Relaxed point defects in HfTi3Si4O16 (P-4m2)

Each is one defect in a periodic cell, named by the atoms that it adds and removes. Nearby atoms may have rearranged, and its site needn't be the most stable one. Unless it was free, the lattice is the bulk crystal's, which may come from another functional.

Ti in place of one O atom (Hf4O63Si16Ti13, charge +6), loosely relaxed in r2SCAN:
96
Lattice="6.3646 6.3646 -5.9095 6.3646 -6.3646 -5.9095 -6.3646 6.3646 -5.9095" pbc="T T T"
O 6.354 5.039 -15.845
Si 6.371 6.254 -14.779
O 7.355 3.052 -14.372
O 4.719 3.352 -13.892
O 5.157 6.292 -13.703
Si 6.234 3.299 -13.284
Ti 3.232 6.411 -13.341
O 2.961 1.901 -13.009
O 9.633 1.924 -12.859
O 3.188 8.369 -12.929
O 3.166 4.477 -12.409
Si 3.927 2.947 -12.271
O 6.448 4.411 -12.152
O 5.584 2.27 -12.019
O 0.432 4.218 -12.035
Si 9.461 3.132 -11.837
O 4.316 -0.038 -11.454
O 4.411 6.646 -11.465
O 10.691 -0.113 -11.396
O 1.953 -0.013 -11.366
O 8.369 0.006 -11.409
O 2.036 6.391 -11.346
O 8.178 2.962 -10.907
Ti 2.068 4.453 -10.806
O 2.032 9.525 -10.753
O 3.353 2.972 -10.655
Ti 0.149 9.522 -10.494
Si 3.168 -0.064 -10.323
Si 9.523 -0.054 -10.265
Ti -0.362 2.951 -10.339
Ti 6.517 3.262 -10.304
Si 3.316 6.648 -10.319
O 6.392 -1.243 -10.003
O -0.05 7.599 -10.015
O -0.082 1.14 -9.926
O 6.367 1.205 -9.948
O 0.218 5.154 -9.932
O 6.341 5.172 -9.931
O 3.145 5.23 -9.467
O 3.18 -1.3 -9.259
O 9.587 1.206 -9.22
O 3.226 7.729 -9.188
O 9.497 -1.237 -9.141
O 3.249 1.053 -9.113
Si 6.398 -0.039 -8.894
Si 0.048 6.437 -8.877
O 1.332 3.184 -8.813
Ti 3.279 -3.137 -8.742
Ti -3.148 3.174 -8.696
Ti 3.331 2.905 -8.622
O 5.211 3.18 -8.614
O 7.564 -3.198 -8.531
O -1.124 3.151 -8.514
O 7.626 3.202 -8.542
O 5.138 -3.048 -8.32
O 5.185 -0.133 -7.792
O 1.249 -0.039 -7.839
O 7.606 -0.036 -7.781
O -1.209 6.406 -7.841
O 5.092 6.351 -7.82
O 1.242 6.529 -7.767
Si 0.195 3.228 -7.544
Si 6.406 3.18 -7.483
Si 6.435 -3.217 -7.375
Ti 3.184 -0.111 -7.381
Ti -3.218 6.336 -7.432
Ti 3.185 6.393 -7.243
O 3.215 4.303 -7.069
O 3.064 -2.042 -7.012
O -3.134 4.369 -7.01
O 3.333 1.912 -6.932
O 6.392 1.999 -6.394
O 0.247 2.056 -6.439
O 6.381 4.319 -6.358
O 0.144 4.406 -6.444
O 6.211 -4.371 -6.25
Hf 6.319 0.043 -5.966
Hf 0.053 0.083 -5.936
Si -3.091 3.195 -5.887
Si 3.304 3.182 -5.883
Hf 6.348 6.302 -5.933
Hf -0.038 6.363 -5.93
O 2.054 -0.039 -5.559
O 4.393 -0.237 -5.518
O -1.834 3.185 -4.882
O 2.048 3.186 -4.854
O 4.238 -3.112 -4.775
O 4.464 3.179 -4.748
Ti 0.056 3.207 -4.549
Si 3.202 -0.109 -4.438
O 0.02 1.275 -4.04
O 3.215 1.15 -3.423
O 3.13 -1.279 -3.314
Ti 3.054 3.047 -3.126
Si -0.025 0.046 -2.964
O 1.191 0.008 -1.887

Ti in place of one O atom (Hf4O63Si16Ti13, charge +3, atomic moments summing to 0.9 μB), loosely relaxed in r2SCAN:
96
Lattice="6.3646 6.3646 -5.9095 6.3646 -6.3646 -5.9095 -6.3646 6.3646 -5.9095" pbc="T T T"
O 6.244 5.076 -15.923
Si 6.242 6.165 -14.779
Ti 3.155 3.169 -14.731
O 7.532 3.203 -14.406
O 5.072 3.188 -14.348
O 5.103 6.189 -13.671
Si 6.321 3.18 -13.32
Ti 3.147 6.353 -13.26
O 9.489 1.956 -12.906
O 3.224 8.345 -12.919
O 3.104 1.946 -12.814
O 3.028 4.376 -12.788
O 6.333 2.015 -12.207
O 6.396 4.359 -12.209
Hf 6.368 0.007 -11.816
Si 9.487 3.139 -11.815
Hf 0.027 6.389 -11.798
Hf 6.363 6.356 -11.849
Si 3.087 3.146 -11.716
O 4.357 -0.048 -11.448
O 8.377 -0.028 -11.407
O 10.733 0.034 -11.407
O 2.022 6.418 -11.416
O 4.38 6.439 -11.417
O 1.964 -0.051 -11.34
O 8.296 3.166 -10.736
O 4.376 3.26 -10.715
O 2.006 9.558 -10.724
O 1.949 3.061 -10.438
Ti 6.393 3.199 -10.38
Ti -0.167 3.306 -10.383
Ti -0.018 9.512 -10.406
Si 3.214 -0.111 -10.34
Si 9.551 -0.026 -10.3
Si 3.202 6.463 -10.334
O 6.355 -1.193 -9.881
O 6.356 1.242 -9.938
O 0.035 5.178 -9.924
O 6.377 5.169 -9.939
O -0.007 7.607 -9.924
O 0.038 1.217 -9.729
O 3.248 1.131 -9.256
O 3.295 -1.286 -9.236
O 9.53 -1.253 -9.228
O 9.572 1.19 -9.225
O 3.197 5.266 -9.239
O 3.166 7.64 -9.241
Ti 9.511 3.177 -8.859
Ti 3.485 3.445 -8.887
Ti 3.131 9.526 -8.867
Si 6.381 0.052 -8.849
Si -0.001 6.401 -8.846
Ti 1.546 1.781 -8.581
O 7.542 -3.192 -8.453
O 5.28 3.157 -8.495
O 7.638 3.164 -8.486
O -1.288 3.361 -8.54
O 5.14 -3.201 -8.444
O 1.267 -0.145 -7.963
O 5.167 0.025 -7.761
O 7.592 0.033 -7.78
O -1.232 6.365 -7.802
O 1.219 6.353 -7.78
O 5.144 6.435 -7.827
Si -0.06 3.347 -7.51
Si 6.344 -3.194 -7.358
Si 6.464 3.18 -7.398
Ti -3.191 6.353 -7.391
Ti 3.307 -0.154 -7.314
Ti 3.185 6.402 -7.348
O 3.022 1.999 -7.089
O 3.174 -2.009 -6.976
O -3.201 4.404 -6.992
O 3.215 4.41 -7.011
O 0.267 1.869 -6.922
O 6.354 -1.991 -6.278
O 6.415 2.02 -6.292
O 6.398 4.368 -6.345
O 6.367 -4.329 -6.207
O -0.029 4.303 -6.237
Hf 6.363 6.354 -5.961
Si -3.144 3.185 -5.909
Si 3.126 3.186 -5.92
O 2.025 0.007 -5.576
O 4.354 -0.005 -5.509
O -1.899 3.136 -4.86
O 4.378 3.11 -4.891
O 4.329 -3.211 -4.831
O 1.921 3.184 -4.829
Si 3.156 0.016 -4.409
Ti -0.01 3.271 -4.289
O 0.023 1.259 -4.12
O 3.132 -1.203 -3.348
O 3.162 1.225 -3.324
Si 0.006 0.058 -2.997
O 1.207 0.058 -1.895

Ti in place of one O atom (Hf4O63Si16Ti13, charge +5, atomic moments summing to 0.9 μB), relaxed in r2SCAN:
96
Lattice="6.3646 6.3646 -5.9095 6.3646 -6.3646 -5.9095 -6.3646 6.3646 -5.9095" pbc="T T T"
O 6.353 5.028 -15.832
Si 6.366 6.257 -14.779
O 7.364 3.048 -14.373
O 4.729 3.35 -13.898
O 5.152 6.289 -13.699
Si 6.24 3.292 -13.285
Ti 3.218 6.382 -13.328
O 2.981 1.88 -13.003
O 9.631 1.931 -12.87
O 3.197 8.346 -12.928
O 3.116 4.437 -12.451
Si 3.925 2.949 -12.268
O 6.458 4.405 -12.154
O 5.601 2.261 -12.031
Si 9.499 3.141 -11.831
O 10.696 -0.104 -11.406
O 1.966 -0.039 -11.375
O 4.326 -0.039 -11.439
O 8.37 0.013 -11.416
O 4.393 6.58 -11.448
O 2.004 6.377 -11.341
O 8.2 2.981 -10.907
Ti 1.986 4.388 -10.806
O 2.036 9.515 -10.749
O 3.403 2.971 -10.648
Ti 0.145 9.527 -10.495
Si 3.17 -0.064 -10.317
Si 9.529 -0.045 -10.277
Ti -0.275 2.989 -10.307
Ti 6.535 3.259 -10.304
Si 3.284 6.578 -10.311
O 6.392 -1.232 -9.992
O 6.374 1.219 -9.958
O -0.068 7.605 -10.007
O -0.061 1.126 -9.932
O 0.19 5.148 -9.92
O 6.341 5.169 -9.929
O 3.109 5.197 -9.422
O 3.177 -1.301 -9.255
O 9.498 -1.234 -9.155
O 9.594 1.206 -9.23
O 3.221 7.693 -9.198
O 3.23 1.06 -9.114
Si 6.399 -0.018 -8.897
Si 0.033 6.435 -8.88
Ti 3.265 -3.158 -8.755
O 1.33 3.178 -8.756
Ti -3.112 3.162 -8.728
Ti 3.341 2.938 -8.636
O 5.224 3.186 -8.6
O 7.561 -3.192 -8.54
O -1.128 3.153 -8.484
O 7.641 3.208 -8.544
O 5.14 -3.08 -8.362
O 5.179 -0.096 -7.806
O 1.24 -0.04 -7.829
O 7.612 0.002 -7.797
O -1.216 6.399 -7.836
O 5.099 6.36 -7.819
O 1.226 6.535 -7.768
Si 0.183 3.222 -7.513
Si 6.425 3.199 -7.48
Si 6.423 -3.189 -7.383
Ti 3.178 -0.102 -7.384
Ti -3.218 6.32 -7.425
Ti 3.182 6.39 -7.275
O 3.228 4.318 -7.053
O 3.083 -2.041 -7.023
O -3.13 4.356 -7.01
O 3.325 1.925 -6.938
O 6.4 2.018 -6.392
O 0.226 2.051 -6.41
O 6.394 4.337 -6.354
O 0.142 4.405 -6.42
O 6.307 -4.355 -6.264
O 6.699 -2.043 -6.22
Hf 6.312 0.054 -5.97
Hf 0.038 0.074 -5.93
Si -3.093 3.174 -5.896
Si 3.301 3.184 -5.881
Hf 6.353 6.332 -5.928
Hf -0.035 6.367 -5.931
O 2.041 -0.044 -5.554
O 4.379 -0.203 -5.529
O -1.843 3.177 -4.879
O 2.044 3.187 -4.851
O 4.261 -3.102 -4.776
O 4.463 3.183 -4.749
Ti 0.047 3.206 -4.522
Si 3.196 -0.1 -4.439
O 0.019 1.269 -4.037
O 3.208 1.16 -3.428
O 3.14 -1.271 -3.315
Ti 3.05 3.057 -3.116
Si -0.022 0.043 -2.961
O 1.199 -0.002 -1.893

Si in place of one O atom (Hf4O63Si17Ti12, charge +2, atomic moments summing to 1.7 μB), loosely relaxed in r2SCAN:
96
Lattice="6.3646 6.3646 -5.9095 6.3646 -6.3646 -5.9095 -6.3646 6.3646 -5.9095" pbc="T T T"
O 6.36 5.151 -15.852
Si 6.292 6.317 -14.778
O 5.127 3.169 -14.416
O 7.56 3.175 -14.433
O 5.129 6.345 -13.698
Si 6.352 3.176 -13.346
Ti 3.145 6.362 -13.301
O 9.531 1.876 -12.885
O 3.119 1.975 -12.872
O 3.13 4.4 -12.942
O 3.234 8.355 -12.893
O 6.426 4.394 -12.299
O 6.371 2.015 -12.222
Si 9.502 3.061 -11.799
Si 3.132 3.219 -11.828
Hf 0.012 6.362 -11.814
Hf 6.322 6.331 -11.734
O 1.998 6.428 -11.451
O 2.008 -0.068 -11.439
O 8.401 -0.041 -11.43
O 4.368 0.055 -11.368
O 4.334 6.334 -11.429
O 10.789 0.045 -11.329
O 4.433 3.265 -10.831
O 1.949 9.593 -10.762
O 8.3 3.138 -10.731
O 1.978 3.337 -10.673
Ti -0.111 3.261 -10.492
Ti 6.41 3.138 -10.382
Si 3.161 6.496 -10.356
Ti -0.026 9.505 -10.372
Si 3.159 0.008 -10.321
Si 9.556 -0.016 -10.303
O 6.353 -1.242 -9.936
O 6.388 1.208 -9.936
O 0.037 5.143 -9.92
O 6.336 5.1 -9.92
O -0.007 7.585 -9.934
O 0.288 1.319 -9.722
O 2.983 1.363 -9.37
O 9.542 -1.248 -9.259
O 3.181 7.703 -9.307
O 3.166 -1.136 -9.183
O 9.535 1.183 -9.205
O 3.155 5.331 -9.232
Ti 3.474 3.494 -9.077
Si 6.361 -0.019 -8.874
Si -0.007 6.369 -8.857
Ti -3.147 3.175 -8.812
Si 6.344 6.319 -8.844
O 5.127 -3.206 -8.484
O 7.551 -3.211 -8.488
O 5.254 3.111 -8.518
O -1.132 3.209 -8.523
O 7.653 3.17 -8.454
Si 1.694 1.793 -8.331
O 5.136 0.024 -7.797
O 7.576 -0.017 -7.803
O 1.239 0.187 -7.81
O 5.12 6.331 -7.778
O -1.225 6.373 -7.786
O 1.228 6.39 -7.804
Si 6.34 -3.216 -7.416
Si -0.029 3.099 -7.36
Si 6.432 3.154 -7.406
Ti -3.182 6.374 -7.371
Ti 3.154 6.358 -7.347
Ti 3.308 -0.247 -7.177
O 3.16 -2.11 -6.989
O 2.914 1.884 -7.019
O 3.186 4.347 -7.042
O -3.13 4.406 -7.003
O 0.092 4.351 -6.369
O 6.371 -4.376 -6.288
O 6.304 -2.004 -6.349
O 6.375 1.988 -6.305
O 6.336 4.332 -6.32
O -0.187 1.989 -6.186
Hf 6.384 6.318 -5.958
Si -3.179 3.214 -5.908
Si 3.121 3.159 -5.938
Hf 0.004 6.349 -5.914
O 1.998 -0.084 -5.473
O 4.368 -0.043 -5.451
O 4.361 3.094 -4.892
O 4.332 -3.25 -4.803
O 1.939 3.157 -4.823
O -1.998 3.28 -4.792
Si 3.166 -0.032 -4.363
Ti -0.03 3.159 -4.394
O -0.024 1.186 -3.98
O 3.196 -1.248 -3.309
O 3.16 1.189 -3.306
Ti -3.205 3.215 -3.003
Ti 3.149 3.171 -2.959
O 1.215 -0.049 -1.89

Si in place of one O atom (Hf4O63Si17Ti12, charge +4), loosely relaxed in r2SCAN:
96
Lattice="6.3646 6.3646 -5.9095 6.3646 -6.3646 -5.9095 -6.3646 6.3646 -5.9095" pbc="T T T"
O 6.335 5.086 -15.814
Si 6.337 6.366 -14.809
Ti 3.155 3.183 -14.724
O 5.142 3.093 -14.413
O 7.639 3.254 -14.368
O 5.221 6.464 -13.669
Si 6.293 3.099 -13.331
Ti 3.179 6.362 -13.328
O 9.568 2.049 -12.961
O 3.187 1.936 -12.889
O 3.216 4.353 -12.923
O 3.205 8.307 -12.933
O 6.707 4.554 -12.674
O 6.318 2.092 -12.121
Si 3.165 9.522 -11.869
Hf 6.332 -0.002 -11.807
Si 3.201 3.151 -11.815
Si 9.488 3.196 -11.812
Hf 0.045 6.331 -11.778
O 1.993 0.006 -11.428
O 10.719 0.031 -11.414
O 8.357 0.05 -11.405
O 2.016 6.335 -11.443
O 4.347 6.271 -11.432
O 4.359 -0.103 -11.297
O 1.976 9.454 -10.764
O 1.992 3.153 -10.722
O 4.42 3.19 -10.729
O 8.285 3.161 -10.723
Ti -0.057 9.49 -10.453
Ti -0.02 3.192 -10.36
Si 3.168 6.246 -10.35
Si 3.123 -0.032 -10.287
Si 9.544 0.026 -10.311
Ti 6.363 3.083 -10.173
O 6.368 5.118 -9.999
O 6.389 -1.261 -9.919
O 0.055 1.223 -9.929
O 6.354 1.181 -9.881
O -0.001 5.151 -9.918
O 0.032 7.599 -9.913
O 3.152 5.085 -9.251
O 3.198 7.473 -9.28
O 2.887 -1.328 -9.236
O 9.576 -1.189 -9.224
O 9.557 1.232 -9.236
O 3.165 1.133 -9.148
Ti 3.362 9.277 -9.07
Ti -3.166 3.197 -8.877
Ti 3.14 3.208 -8.921
Si 6.337 6.318 -8.879
Si 6.407 -0.057 -8.848
Si -0.017 6.371 -8.841
O 5.143 -3.157 -8.495
O 7.566 -3.192 -8.477
O -1.204 3.186 -8.515
O 1.225 3.19 -8.491
O 5.136 3.168 -8.474
O 7.555 3.153 -8.47
Si 1.649 -1.502 -7.995
O 5.167 -0.064 -7.78
O 7.608 -0.028 -7.78
O 5.112 6.325 -7.813
O -1.245 6.384 -7.773
O 1.211 6.421 -7.776
Si 6.36 -3.196 -7.399
Si 0.002 3.198 -7.426
Si 6.346 3.164 -7.392
Ti -3.224 6.357 -7.396
Ti 3.167 6.379 -7.313
Ti 3.419 0.315 -7.215
O 3.191 2.112 -6.979
O -3.187 4.377 -7.03
O 3.152 4.486 -6.961
O 2.951 -1.834 -6.933
O 6.335 -4.367 -6.307
O 6.346 -2.023 -6.294
O 0.076 2.008 -6.333
O 6.31 1.976 -6.306
O 6.359 4.325 -6.284
O -0.008 4.353 -6.299
Si 3.171 3.313 -5.868
Hf 6.359 6.361 -5.943
Hf -0.067 0.074 -5.847
O 2.003 0.138 -5.603
O 4.357 0.106 -5.478
O 4.358 -3.12 -4.855
O -1.976 3.123 -4.851
O 1.972 3.225 -4.793
O 4.388 3.212 -4.82
Ti 0.067 3.196 -4.45
Si 3.121 0.047 -4.411
O -0.041 1.214 -4.011
O 3.13 -1.197 -3.379
O 3.12 1.237 -3.32
O 1.193 -0.041 -1.9

Si in place of one O atom (Hf4O63Si17Ti12, charge +6), loosely relaxed in r2SCAN:
96
Lattice="6.3646 6.3646 -5.9095 6.3646 -6.3646 -5.9095 -6.3646 6.3646 -5.9095" pbc="T T T"
O 6.337 5.121 -15.948
Si 6.234 6.189 -14.8
Ti 9.386 3.145 -14.685
Ti 3.154 3.186 -14.611
O 5.098 3.189 -14.432
O 7.552 3.206 -14.328
O 5.102 6.211 -13.699
Si 6.283 3.151 -13.321
Ti 3.123 6.363 -13.317
O 3.034 8.345 -12.979
O 9.535 1.933 -12.9
O 3.093 4.373 -12.851
O 3.101 1.985 -12.82
O 6.302 1.993 -12.206
O 6.33 4.32 -12.198
Si 3.177 9.54 -11.898
Si 9.531 3.044 -11.751
Hf 6.335 6.285 -11.806
Hf 0.05 6.377 -11.802
Si 3.058 3.192 -11.722
O 4.363 6.516 -11.469
O 1.968 -0.031 -11.403
O 8.42 -0.009 -11.434
O 2.018 6.341 -11.42
O 4.355 -0.009 -11.348
O 10.829 0.086 -11.303
O 4.34 3.215 -10.683
O 8.304 3.151 -10.746
O 2.213 9.579 -10.625
O 1.901 3.262 -10.527
Ti -0.12 9.495 -10.474
Ti 6.414 3.156 -10.403
Ti -0.135 3.316 -10.444
Si 3.206 6.477 -10.361
Si 3.138 -0.066 -10.299
Si 9.572 -0.022 -10.303
O 6.331 5.158 -9.956
O 6.333 -1.214 -9.902
O 6.379 1.236 -9.938
O 0.024 5.134 -9.912
O -0.023 7.592 -9.938
O 0.32 1.383 -9.429
O 3.259 5.259 -9.271
O 3.2 7.651 -9.259
O 9.538 -1.264 -9.236
O 3.277 -1.242 -9.17
O 2.888 1.202 -9.197
O 9.533 1.178 -9.206
Si 6.364 0.036 -8.863
Ti 9.501 3.197 -8.856
Ti 3.49 3.451 -8.933
Si -0.014 6.379 -8.844
O 5.104 -3.228 -8.551
O 7.573 3.2 -8.575
O 7.504 -3.184 -8.405
O 5.188 3.097 -8.427
O -1.219 3.333 -8.415
Si 1.508 1.474 -8.157
O 1.25 -0.172 -7.851
O 7.558 -0.057 -7.782
O 5.133 0.096 -7.787
O -1.221 6.323 -7.759
O 1.248 6.409 -7.829
O 5.155 6.438 -7.838
Si 6.239 -3.227 -7.374
Si 6.469 3.149 -7.421
Ti -3.198 6.382 -7.375
Ti 3.166 6.416 -7.402
Ti 3.378 -0.327 -7.228
O 2.705 2.259 -7.243
O -3.271 4.411 -7.036
O 3.286 4.502 -7.025
O 3.246 -2.091 -6.914
O 0.333 1.86 -6.947
Si -0.601 3.218 -6.947
O 6.189 -2.013 -6.293
O 6.531 1.998 -6.305
O 0.361 4.32 -6.329
O 6.443 4.322 -6.346
O 6.341 -4.335 -6.186
Hf 6.374 6.311 -6.042
Si 3.082 3.311 -5.946
Hf 0.021 6.348 -5.907
O 2.056 0.06 -5.591
O -1.566 3.05 -5.571
O 4.365 -0.002 -5.512
O 4.439 3.051 -5.096
O 4.354 -3.286 -4.748
O 2.027 3.188 -4.719
Si 3.168 0.046 -4.39
Ti 0.169 3.273 -4.223
O 0.048 1.262 -4.143
O 3.152 -1.209 -3.376
O 3.203 1.242 -3.29
Si 0.005 0.057 -3.019
O 1.22 0.059 -1.938

Si in place of one O atom (Hf4O63Si17Ti12, charge +3, atomic moments summing to 0.8 μB), loosely relaxed in r2SCAN:
96
Lattice="6.3646 6.3646 -5.9095 6.3646 -6.3646 -5.9095 -6.3646 6.3646 -5.9095" pbc="T T T"
O 6.221 5.084 -15.911
Si 6.339 6.305 -14.829
Ti 3.163 3.177 -14.729
O 5.161 3.128 -14.403
O 7.658 3.327 -14.369
O 5.222 6.434 -13.67
Si 6.33 3.148 -13.331
Ti 3.196 6.357 -13.324
O 9.558 2.043 -12.966
O 3.187 1.937 -12.888
O 3.219 4.354 -12.927
O 3.211 8.306 -12.926
O 6.731 4.569 -12.601
O 6.334 2.105 -12.143
Si 3.161 9.519 -11.862
Hf 6.329 0.002 -11.815
Si 3.204 3.154 -11.817
Si 9.502 3.188 -11.812
Hf 0.032 6.324 -11.785
O 1.984 -0.014 -11.425
O 8.341 0.064 -11.393
O 10.697 0.065 -11.439
O 2.012 6.333 -11.444
O 4.345 6.273 -11.419
O 4.35 -0.093 -11.321
O 1.965 9.46 -10.767
O 1.991 3.15 -10.729
O 8.3 3.147 -10.718
O 4.431 3.195 -10.746
Ti -0.074 9.509 -10.472
Ti -0.012 3.17 -10.355
Si 3.125 -0.028 -10.291
Si 9.541 0.026 -10.316
Si 3.158 6.246 -10.343
Ti 6.369 3.083 -10.193
O 6.364 5.111 -9.981
O 6.395 -1.26 -9.934
O 0.039 1.202 -9.926
O 6.352 1.179 -9.892
O 0.01 5.149 -9.912
O 0.046 7.616 -9.901
O 3.183 7.481 -9.281
O 2.925 -1.325 -9.241
O 9.584 -1.199 -9.243
O 3.159 1.157 -9.186
O 9.568 1.224 -9.232
O 3.145 5.081 -9.248
Ti 3.345 9.298 -9.057
Si 6.426 -0.062 -8.853
Ti -3.166 3.188 -8.877
Ti 3.135 3.179 -8.913
Si 6.335 6.321 -8.875
Si -0.018 6.377 -8.847
O 5.146 -3.16 -8.496
O 7.567 -3.188 -8.473
O 7.556 3.132 -8.476
O -1.212 3.183 -8.508
O 1.207 3.184 -8.504
O 5.133 3.156 -8.489
Si 1.696 -1.409 -7.955
O 5.216 -0.093 -7.782
O 7.64 -0.029 -7.797
O 5.106 6.328 -7.818
O -1.249 6.383 -7.781
O 1.205 6.426 -7.773
Si 6.36 -3.198 -7.396
Si 6.34 3.143 -7.408
Si -0.003 3.194 -7.426
Ti -3.227 6.351 -7.389
Ti 3.162 6.382 -7.317
Ti 3.452 0.315 -7.186
O 3.155 2.153 -7.009
O -3.191 4.371 -7.024
O 3.005 -1.85 -6.913
O 3.143 4.515 -6.933
O 6.336 -4.376 -6.31
O 6.354 -2.034 -6.285
O 0.061 2.007 -6.33
O 6.306 1.967 -6.313
O 6.348 4.321 -6.324
O -0.007 4.356 -6.309
Si 3.155 3.31 -5.875
Hf 6.342 6.351 -5.943
Hf -0.071 0.076 -5.826
O 1.986 0.138 -5.566
O 4.383 0.091 -5.416
O 4.365 -3.146 -4.844
O -1.981 3.129 -4.846
O 1.962 3.219 -4.79
O 4.366 3.18 -4.817
Si 3.124 0.039 -4.399
Ti 0.06 3.198 -4.447
O -0.049 1.22 -3.999
O 3.118 -1.205 -3.363
O 3.117 1.228 -3.301
O 1.19 -0.04 -1.898

Si in place of one O atom (Hf4O63Si17Ti12, charge +5, atomic moments summing to 0.7 μB), loosely relaxed in r2SCAN:
96
Lattice="6.3646 6.3646 -5.9095 6.3646 -6.3646 -5.9095 -6.3646 6.3646 -5.9095" pbc="T T T"
O 6.78 5.2 -15.331
Si 5.73 6.47 -15.187
Ti 3.145 3.158 -14.712
O 5.172 3.111 -14.43
O 7.66 3.117 -14.375
O 5.11 6.508 -13.729
Si 6.319 3.128 -13.333
Ti 3.093 6.358 -13.262
O 9.634 1.955 -12.954
O 3.203 1.93 -12.911
O 3.236 4.336 -12.904
O 3.176 8.315 -12.916
O 6.749 4.662 -12.837
O 6.324 2.153 -12.097
Si 3.16 9.531 -11.857
Hf 6.387 0.022 -11.786
Si 3.211 3.131 -11.809
Si 9.476 3.153 -11.841
Hf 6.261 6.455 -11.803
O 2.061 0.01 -11.503
O 8.565 0.07 -11.505
O 4.311 6.245 -11.464
O 1.973 6.325 -11.436
O 4.431 -0.067 -11.272
O 1.964 9.456 -10.755
O 4.401 3.149 -10.684
O 1.985 3.154 -10.737
O 8.278 3.189 -10.728
O 11.114 -0.164 -10.636
Ti -0.016 3.216 -10.379
Si 3.146 6.233 -10.37
Ti -0.036 9.412 -10.398
Si 3.159 -0.018 -10.316
Si 9.505 -0.02 -10.22
Ti 6.369 3.098 -10.124
O 6.31 5.126 -10.029
O 6.473 -1.242 -9.942
O 6.42 1.185 -9.884
O 0.193 1.309 -9.916
O -0.042 5.143 -9.929
O -0.01 7.567 -9.933
O 2.927 -1.332 -9.296
O 3.211 7.464 -9.307
O 9.376 -1.225 -9.154
O 3.107 1.133 -9.171
O 9.453 1.238 -9.221
O 3.133 5.099 -9.233
Ti 3.4 9.284 -9.035
Ti 3.142 3.147 -8.927
Si -0.06 6.348 -8.856
Si 6.287 6.324 -8.906
Si 6.389 -0.056 -8.847
O 7.57 -3.239 -8.486
O 5.164 -3.116 -8.517
O -1.204 3.176 -8.523
O 1.255 3.269 -8.475
O 5.145 3.203 -8.44
O 7.541 3.222 -8.432
Si 1.611 -1.564 -8.203
O 5.136 -0.083 -7.818
O 5.111 6.324 -7.754
O -1.244 6.392 -7.755
O 1.182 6.425 -7.808
O 7.554 0.001 -7.737
Ti -3.189 6.346 -7.451
Ti 3.088 6.338 -7.501
Si 6.366 -3.175 -7.417
Si 0.012 3.218 -7.44
Si 6.339 3.224 -7.332
Ti 3.347 0.258 -7.239
O 2.944 -1.952 -7.05
O 3.191 2.121 -7.001
O -3.172 4.388 -7.023
O 3.257 4.55 -6.892
O 0.065 2.018 -6.354
O 6.278 -4.355 -6.336
O 6.369 -2.021 -6.301
O 6.294 2.004 -6.278
O 0.007 4.377 -6.308
O 6.364 4.364 -6.169
Hf 6.345 -0.03 -5.897
Si 3.201 3.304 -5.876
O 1.956 0.092 -5.612
O 4.318 0.054 -5.495
O 4.343 -3.152 -4.865
O -1.976 3.134 -4.847
O 1.978 3.193 -4.818
O 4.398 3.24 -4.786
Ti 0.081 3.199 -4.478
Si 3.088 0.023 -4.435
O -0.099 1.216 -4.035
O 3.131 -1.199 -3.367
O 3.128 1.214 -3.337
Ti 3.187 -3.162 -2.964
O 1.177 -0.036 -1.956
Hf 0.128 0.057 -0.125
